Relaxed structures from a DFT study of Zn on Ga's site at the intrinsic stacking fault on (111) in GaAs (F-43m)

They can include metastable forms, forms that only their symmetry keeps from distorting, and reference structures, such as a clean host or a free molecule. Many lattices were held, and may come from another functional. Learned potentials proposed many of the starting structures, and made any amorphous part.

A periodic cell with the fault and a point defect at one site (96 As, 95 Ga and 1 Zn atoms, charge -1), relaxed in r2SCAN:
192
Lattice="12.0318 -6.9465 0 0 13.8931 0 0 0 26.2312" pbc="T T T"
As 6.015 -3.472 2.433
As 10.033 -3.479 2.428
As 0 0.001 2.41
As 4.001 -0.002 2.428
As 8.021 0 2.435
As 1.998 3.468 2.429
As 6.016 3.475 2.433
As 10.028 3.484 2.428
As 0 6.946 2.432
As 4.011 6.948 2.435
As 8.03 6.945 2.428
As 2.002 10.43 2.428
Ga 8.026 -4.633 3.241
Ga 6.007 -1.153 3.243
Ga 10.027 -1.166 3.243
Ga 4.006 2.314 3.241
Ga 8.029 2.321 3.243
Ga 2.005 5.781 3.243
Ga 6.024 5.794 3.243
Ga 0 9.268 3.241
Ga 4.003 9.268 3.243
Ga 1.975 -1.139 3.252
Ga 0 2.283 3.252
Ga 10.056 5.807 3.252
As 8.023 -4.631 5.705
As 2.01 -1.16 5.715
As 6.015 -1.158 5.706
As 10.027 -1.157 5.706
As 0 2.322 5.714
As 4.009 2.316 5.705
As 8.021 2.317 5.706
As 2.004 5.79 5.706
As 6.016 5.789 5.706
As 10.021 5.787 5.714
As 0 9.265 5.705
As 4.011 9.264 5.707
Ga 10.029 -5.789 6.526
Ga 4.011 -2.315 6.529
Ga 8.022 -2.315 6.522
Ga 2.003 1.157 6.526
Ga 6.015 1.159 6.522
Ga 10.027 1.16 6.522
Ga 0 4.633 6.529
Ga 4.01 4.631 6.522
Ga 8.021 4.632 6.529
Ga 2.005 8.106 6.522
Ga 6.017 8.105 6.522
Ga 0 11.582 6.526
As 10.026 -5.788 8.985
As 4.012 -2.316 8.988
As 8.021 -2.315 8.982
As 2.006 1.159 8.985
As 6.016 1.158 8.982
As 10.026 1.158 8.982
As 0 4.634 8.987
As 4.011 4.632 8.982
As 8.019 4.631 8.987
As 2.005 8.105 8.982
As 6.016 8.105 8.982
As 0 11.578 8.985
Ga 6.018 -3.473 9.809
Ga 10.026 -3.472 9.809
Ga 0 0.001 9.808
Ga 4.011 0.001 9.809
Ga 8.022 0.001 9.807
Ga 2.006 3.475 9.808
Ga 6.015 3.473 9.809
Ga 10.027 3.474 9.808
Ga 0 6.949 9.809
Ga 4.011 6.947 9.807
Ga 8.021 6.947 9.809
Ga 2.006 10.42 9.809
As 6.016 -3.473 12.279
As 10.026 -3.473 12.278
As 0 0.001 12.278
As 4.011 0.001 12.278
As 8.021 0 12.277
As 2.006 3.474 12.278
As 6.015 3.473 12.278
As 10.027 3.473 12.278
As 0 6.947 12.278
As 4.011 6.947 12.277
As 8.021 6.948 12.278
As 2.005 10.42 12.278
Ga 10.026 -5.789 13.107
Ga 4.01 -2.315 13.105
Ga 8.021 -2.315 13.107
Ga 2.004 1.158 13.107
Ga 6.016 1.158 13.107
Ga 10.026 1.158 13.107
Ga 0 4.631 13.105
Ga 4.01 4.631 13.107
Ga 8.021 4.631 13.105
Ga 2.005 8.104 13.107
Ga 6.015 8.104 13.107
Ga -0.001 11.578 13.107
As 10.027 -5.789 15.574
As 4.01 -2.314 15.571
As 8.022 -2.315 15.574
As 2.005 1.158 15.574
As 6.016 1.158 15.573
As 10.026 1.158 15.573
As 0 4.63 15.571
As 4.011 4.632 15.573
As 8.023 4.632 15.571
As 2.006 8.105 15.573
As 6.016 8.105 15.574
As 0 11.579 15.573
Ga 6.015 -3.472 16.395
Ga 10.028 -3.473 16.398
Ga 0.001 0 16.401
Ga 4.011 0 16.398
Ga 8.022 0.001 16.398
Ga 2.005 3.474 16.398
Ga 6.018 3.475 16.395
Ga 10.027 3.474 16.398
Ga 0 6.945 16.395
Ga 4.011 6.947 16.399
Ga 8.022 6.947 16.399
Ga 2.006 10.421 16.398
As 6.012 -3.471 18.846
As 10.027 -3.475 18.85
As 4.008 0.001 18.85
As 2.004 3.472 18.849
As 6.02 3.476 18.845
As 10.028 3.476 18.849
As 0 6.942 18.845
As 8.023 6.947 18.85
As 2.004 10.422 18.849
As 0 0 18.853
As 8.021 0 18.851
As 4.011 6.947 18.851
Ga 8.017 -4.628 19.667
Ga 2.004 -1.156 19.683
Ga 6.014 -1.156 19.673
Ga 10.026 -1.16 19.672
Ga 0 2.315 19.683
Ga 4.015 2.319 19.667
Ga 8.024 2.317 19.672
Ga 2.006 5.787 19.672
Ga 6.018 5.791 19.672
Ga 10.028 5.79 19.683
Ga 0 9.257 19.667
Ga 4.008 9.264 19.672
As 8.016 -4.628 22.114
As 1.997 -1.153 22.132
As 6.011 -1.155 22.124
As 10.026 -1.162 22.124
As 0 2.307 22.132
As 4.015 2.318 22.114
As 8.025 2.318 22.124
As 2.005 5.784 22.124
As 6.02 5.792 22.124
As 10.034 5.794 22.132
As 0 9.257 22.114
As 4.006 9.265 22.124
Ga 4.001 -2.31 22.949
Ga 8.016 -2.316 22.943
Ga 6.018 1.164 22.943
Ga 10.03 1.154 22.942
Ga 0 4.621 22.948
Ga 4.016 4.631 22.943
Ga 8.03 4.636 22.948
Ga 2.002 8.1 22.943
Ga 6.014 8.11 22.943
Ga 10.013 -5.78 22.97
Ga 2.019 1.166 22.97
Ga 0 11.562 22.97
As 10.041 -5.796 25.401
As 3.998 -2.308 25.402
As 8.014 -2.31 25.396
As 1.99 1.15 25.4
As 6.022 1.162 25.396
As 10.025 1.15 25.396
As -0.001 4.617 25.401
As 4.017 4.636 25.396
As 8.033 4.639 25.402
As 2.005 8.097 25.396
As 6.008 8.108 25.396
As -0.001 11.596 25.4
Ga 6.005 -3.467 26.203
Ga 10.012 -3.499 26.192
Zn 0.001 0.001 26.199
Ga 3.995 0.027 26.192
Ga 8.021 0.001 26.206
Ga 2.019 3.448 26.192
Ga 6.026 3.48 26.203
Ga 10.056 3.475 26.192
Ga 0 6.935 26.202
Ga 4.01 6.947 26.206
Ga 8.037 6.973 26.192
Ga 1.975 10.422 26.192
